Relaxed surfaces of Sr3Sc4O9 (R3)

Miller indices refer to the conventional cell with roughly a = 5.7 Å, c = 23.6 Å. A slab's termination, or an adsorbate's site, needn't be the most stable one. Unless it was free, the lattice is the bulk crystal's, which may come from another functional.

A (01-12) slab (27 O, 12 Sc and 9 Sr atoms), relaxed in r2SCAN with the first 16 atoms held:
48
Lattice="5.6706 0 0 0 8.5224 0 0 0 28.4443" pbc="T T F"
O 0.413 1.214 12.234
Sr 2.835 1.775 12.417
O 1.707 6.541 13.144
Sc 0 7.67 13.097
Sc 2.835 4.736 13.649
O 4.386 3.384 13.697
O 4.403 6.248 13.848
O 4.087 0.435 14.105
Sc 0 1.859 14.225
O 1.572 3.193 14.156
O 1.17 0.16 14.767
Sc 2.835 7.446 14.776
Sr 0 4.779 15.44
O 2.395 5.498 15.652
Sr 2.835 2.099 16.098
O 5.384 2.338 16.21
O 3.212 2.769 7.771
Sr 5.565 3.495 7.941
O 4.591 8.381 8.661
Sc 2.985 1.055 8.785
O 1.396 5.262 9.042
Sc 0.001 6.716 9.217
O 4.395 5.092 9.411
Sc 2.753 3.845 9.523
O 1.605 8.204 9.474
O 1.179 2.406 9.648
Sc 0.054 0.843 10.278
O 3.993 2.018 10.271
Sr 2.84 6.638 10.886
O 5.264 7.282 11.119
Sr 5.647 4.025 11.556
O 2.597 4.266 11.602
O 3.231 7.852 16.769
Sr 5.669 8.398 16.999
O 4.586 4.791 17.614
Sc 2.841 5.873 17.602
Sc 0.053 2.856 18.175
O 1.618 4.346 18.214
O 1.489 1.445 18.28
O 4.351 1.415 18.684
O 1.357 7.039 18.754
Sc 2.869 8.499 18.998
Sc 5.66 5.513 19.16
O 4.272 6.978 19.34
Sr 2.893 2.989 19.978
O 5.356 3.73 20.086
Sr 0.091 0.351 20.428
O 2.436 0.733 20.778

A (01-12) slab (27 O, 12 Sc and 9 Sr atoms), relaxed in r2SCAN with the first 16 atoms held:
48
Lattice="5.6706 0 0 0 8.5224 0 0 0 28.556" pbc="T T F"
Sr 2.835 2.099 12.234
O 5.384 2.338 12.347
O 3.249 7.85 12.904
Sr 0 8.411 13.087
O 4.542 4.654 13.815
Sc 2.835 5.784 13.767
Sc 0 2.849 14.319
O 1.551 1.497 14.367
O 1.568 4.362 14.518
O 4.407 1.307 14.826
O 1.252 7.071 14.776
Sc 2.835 8.495 14.895
Sc 0 5.56 15.447
O 4.005 6.796 15.437
Sr 2.835 2.893 16.11
O 5.231 3.611 16.322
O 2.516 4.041 7.764
Sr 0.173 4.456 8.08
O 0.346 0.982 8.44
Sr 2.756 1.755 8.498
O 1.376 6.285 9.33
Sc 0.007 7.773 9.431
Sc 2.837 4.741 9.606
O 4.421 3.409 9.8
O 4.285 6.282 9.799
O 1.559 3.158 10.226
O 4.025 0.457 10.335
Sc 5.626 1.899 10.34
O 1.125 0.061 10.934
Sc 2.813 7.384 10.944
Sr 0.01 4.802 11.59
O 2.446 5.474 11.772
Sr 5.637 0.324 16.931
O 2.614 0.415 16.915
O 0.362 6.041 17.443
Sr 2.797 6.556 17.681
O 1.667 2.741 18.264
Sc 5.583 3.846 18.273
O 4.425 2.299 18.837
Sc 2.815 0.877 18.972
O 4.051 5.028 19.129
O 4.257 7.999 19.217
O 1.265 8.085 19.316
Sc 5.637 6.497 19.36
Sc 2.66 3.655 19.77
O 1.047 4.83 19.891
Sr 0.042 1.229 20.561
O 2.42 1.928 20.757

A (01-15) slab (36 O, 16 Sc and 12 Sr atoms), relaxed in r2SCAN with the first 26 atoms held:
64
Lattice="5.6706 0 0 2.8353 11.3536 0 0 0 28.6694" pbc="T T F"
Sc 5.671 5.074 11.92
O 4.403 3.471 12.041
O 6.084 7.313 11.954
Sr 2.835 7.754 12.346
Sr 5.671 10.122 12.447
O 8.219 10.296 12.646
Sr 5.671 1.488 12.914
O 2.395 2.062 13.395
Sc 2.835 4.198 13.371
O 4.087 5.852 13.359
O 6.841 5.335 13.855
Sc 5.671 7.109 14.037
O 4.386 8.718 14.163
O 7.242 8.36 14.507
Sc 2.835 9.977 14.658
O 4.542 0.48 14.916
Sc 2.835 1.534 15.324
O 3.249 3.772 15.358
O 4.403 11.284 15.444
Sr 5.671 4.214 15.749
Sr 2.835 6.582 15.85
O 5.384 6.756 16.049
Sr 5.671 9.301 16.317
Sc 5.671 0.658 16.774
O 1.252 2.311 16.763
O 8.066 9.876 16.798
O 5.133 4.186 7.729
Sc 5.65 5.976 8.008
O 4.565 7.641 8.075
O 3.193 10.65 8.536
O 7.34 6.894 8.711
Sc 2.947 8.617 8.713
Sr 5.614 11.287 8.897
O 2.58 2.405 9.188
Sr 5.751 2.408 9.176
Sr 2.977 4.775 9.279
O 5.113 5.723 10.012
O 6.904 9.389 10.006
Sc 5.689 7.782 10.062
O 3.985 8.837 10.472
Sc 2.802 10.691 10.643
O 4.388 0.908 10.737
O 1.582 0.518 11.042
Sc 2.832 2.16 11.228
O 1.676 4.003 11.395
O 3.985 1.748 17.303
Sc 2.795 3.563 17.509
O 1.56 5.174 17.476
O 4.385 4.819 17.934
Sc 5.715 6.389 18.067
O 4.585 8.295 18.237
O 7.299 7.67 18.71
Sc 2.834 9.251 18.656
O 0.541 0.175 18.791
Sr 5.634 3.06 19.324
Sr 2.885 0.906 19.4
O 2.398 3.293 19.465
Sr 2.903 5.759 19.775
O 6.876 10.082 19.947
Sc 5.552 8.461 20.012
O 5.308 6.445 20.141
O 3.945 9.469 20.619
Sc 8.377 11.121 20.692
O 4.824 1.502 20.919

A (10-17) slab (72 O, 32 Sc and 24 Sr atoms), relaxed in r2SCAN with the first 52 atoms held:
128
Lattice="11.3412 0 0 -2.8353 13.9002 0 0 0 26.5196" pbc="T T F"
O -0.44 6.177 11.404
O 5.231 6.177 11.404
Sc 0 8.173 11.532
Sc 5.671 8.173 11.532
Sr 0 12.097 11.601
Sr 5.671 12.097 11.601
Sc 0 4.06 11.737
Sc 5.671 4.06 11.737
O -0.287 2.025 11.831
O 5.384 2.025 11.831
Sc 2.835 13.883 11.891
Sc 8.506 13.883 11.891
Sr 2.835 1.866 12.041
Sr 8.506 1.866 12.041
Sr 2.835 5.822 12.063
Sr 8.506 5.822 12.063
Sc 2.835 9.77 12.097
Sc 8.506 9.77 12.097
O 3.249 11.802 12.112
O 8.919 11.802 12.112
O 1.707 7.987 12.647
O 7.378 7.987 12.647
O 1.551 3.829 13.07
O 7.221 3.829 13.07
O -1.267 8.615 13.078
O 4.403 8.615 13.078
O 1.252 13.473 13.26
O 6.922 13.473 13.26
O 4.407 4.239 13.351
O 10.077 4.239 13.351
O 1.17 0.163 13.665
O 6.841 0.163 13.665
O 2.395 10.225 14.184
O 8.066 10.225 14.184
Sc 2.835 12.221 14.311
Sc 8.506 12.221 14.311
Sr 0 2.245 14.381
Sr 5.671 2.245 14.381
Sc 2.835 8.109 14.517
Sc 8.506 8.109 14.517
O 2.548 6.073 14.611
O 8.219 6.073 14.611
Sc 2.835 4.031 14.671
Sc 8.506 4.031 14.671
Sr 0 5.914 14.821
Sr 5.671 5.914 14.821
Sr 0 9.87 14.843
Sr 5.671 9.87 14.843
O 3.249 1.951 14.892
O 8.919 1.951 14.892
Sc 0 13.819 14.877
Sc 5.671 13.819 14.877
Sr 7.804 7.427 7.663
O 6.817 5.183 7.853
O 7.475 9.799 7.973
O 1.86 9.948 8.056
O 3.624 5.667 8.273
O 9.507 5.871 8.279
O 2.477 1.923 8.38
O 8.412 1.956 8.483
Sr 2.935 7.966 8.721
Sc 2.862 3.927 8.829
Sc 8.385 4.159 8.753
O -0.378 11.904 8.906
O 5.31 11.886 8.885
Sc 5.704 13.885 9.039
Sc 2.801 0.01 9.051
Sc 0.242 9.831 9.105
Sc 5.903 9.835 9.078
Sc 5.458 5.653 9.211
O 5.808 7.717 9.156
Sr -0.06 2.021 9.328
Sr 5.879 2.002 9.371
Sc -0.262 5.831 9.433
O 0.564 7.706 9.419
Sr 8.601 11.406 9.35
Sr 2.91 11.574 9.394
O 1.283 4.39 9.929
O 7.363 13.695 10.048
O 1.673 13.773 10.025
O 4.341 3.799 10.056
O 9.997 3.969 10.073
O 7.079 4.2 10.255
O 4.089 9.47 10.4
O -1.472 9.513 10.474
O 1.643 0.236 10.603
O 7.311 0.206 10.557
O 6.822 10.043 10.868
O 1.188 10.096 10.88
O -1.18 11.941 15.349
O 4.556 12.003 15.251
O 1.462 12.504 15.713
O 7.196 12.519 15.742
O 4.434 7.942 15.76
O 6.878 3.746 15.898
O 1.15 3.806 15.86
O -1.282 7.982 15.953
O 1.567 8.302 16.126
O 7.323 8.32 16.179
O 3.997 4.231 16.384
O 9.669 4.287 16.374
O 8.078 0.282 17.05
O 2.44 0.253 17.057
Sc 2.995 2.363 17.103
Sc 8.632 2.368 17.091
Sr 8.411 6.19 17.139
Sr 8.635 10.514 17.057
Sr 2.883 6.252 17.321
Sc 0.098 8.133 17.363
O 5.642 10.311 17.413
Sc 0.493 12.269 17.411
Sc 6.139 12.309 17.409
Sc 5.492 8.112 17.497
Sr 3.096 10.249 17.485
Sc 0.129 3.928 17.563
Sc 5.805 3.915 17.572
O 5.996 6.051 17.596
O -0.157 10.206 17.559
O 0.263 6.142 17.727
O 4.732 2.193 17.928
O 10.411 2.206 17.858
O 1.654 2.932 18.424
O 3.808 8.176 18.432
O 7.777 12.353 18.431
O 7.334 2.924 18.455
O 2.093 12.328 18.461
Sr 0.485 0.572 18.566
Sr 6.149 0.558 18.594

A (02-27) slab (54 O, 24 Sc and 18 Sr atoms), relaxed in r2SCAN with the first 32 atoms held:
96
Lattice="5.6706 0 0 2.8353 19.4668 0 0 0 26.4281" pbc="T T F"
O 4.087 6.907 11.67
Sr 5.671 2.533 11.994
Sc 2.835 5.281 11.971
O 4.386 9.87 11.96
O 6.084 16.388 12.016
Sr 5.671 19.24 12.01
Sc 5.671 8.264 12.117
O 1.17 6.485 12.249
Sc 2.835 11.196 12.227
O 7.378 13.069 12.157
O 8.219 19.446 12.175
Sr 2.835 16.891 12.325
O 2.395 3.182 12.368
O 1.572 9.577 12.361
Sc 5.671 14.178 12.374
O 4.403 12.62 12.773
O 4.087 15.195 13.655
O 4.386 18.158 13.945
O 3.249 5.209 14.001
Sr 2.835 8.062 13.995
Sr 5.671 10.821 13.979
Sc 2.835 13.569 13.956
O 4.542 1.89 14.142
Sc 5.671 16.552 14.102
Sc 5.671 0.017 14.212
O 5.384 8.268 14.16
O 6.841 14.773 14.234
Sr 5.671 5.712 14.31
O 7.242 17.865 14.346
Sc 2.835 3 14.359
O 2.395 11.47 14.353
O 1.568 1.442 14.758
O 1.704 9.323 7.912
O 3.156 19.067 8.038
O 3.037 3.182 8.114
Sr 2.867 5.504 8.173
Sc 5.726 8.376 8.23
Sc 2.771 11.15 8.187
O 4.161 12.665 8.249
O 4.613 15.947 8.175
Sr 2.71 0.292 8.302
O 5.179 6.209 8.319
O 6.976 12.615 8.267
Sc 5.571 14.025 8.284
O 4.389 9.712 8.532
Sc 3.021 17.04 8.511
Sr 5.542 3.088 8.607
O 7.301 15.648 8.908
O 6.725 18.25 9.791
O 4.266 1.574 10.045
Sr 2.747 13.756 9.971
Sc 5.725 16.453 9.977
O 1.375 1.487 10.073
O 1.588 4.725 10.084
O 6.181 7.965 10.103
Sr 5.579 11.332 10.054
Sc 8.389 19.421 10.084
Sc 2.799 2.931 10.191
O 2.604 11.194 10.182
Sr 2.858 8.737 10.279
O 5.291 14.272 10.322
O 3.927 17.629 10.253
Sc 5.649 5.983 10.392
O 4.366 4.358 10.626
O 1.267 3.97 15.705
Sc 5.667 2.336 15.966
O 3.199 13.496 16.023
Sr 5.644 19.004 16.047
O 1.394 6.775 16.107
O 4.627 10.261 16.096
O 5.485 16.514 16.123
O 5.142 0.353 16.207
Sc 2.833 5.364 16.175
Sc 5.719 8.375 16.229
Sr 2.84 16.391 16.229
O 4.027 3.588 16.27
Sc 2.765 11.284 16.346
O 4.298 6.748 16.354
O 1.76 9.494 16.417
Sr 5.672 13.981 16.356
O 6.866 12.124 17.462
Sr 5.749 5.257 17.718
O 4.052 18.069 17.815
Sc 5.45 10.768 17.86
O 7.132 15.184 17.929
O 0.427 2.096 18.043
Sr 2.905 8.045 17.963
Sc 2.845 13.715 18.046
Sc 5.597 16.58 18.127
Sc 8.383 19.385 18.088
Sr 2.722 2.816 18.172
O 2.504 5.154 18.221
O 3.831 11.802 18.197
O 4.283 15.031 18.211
O 5.334 8.708 18.256
O 6.744 18.391 18.318
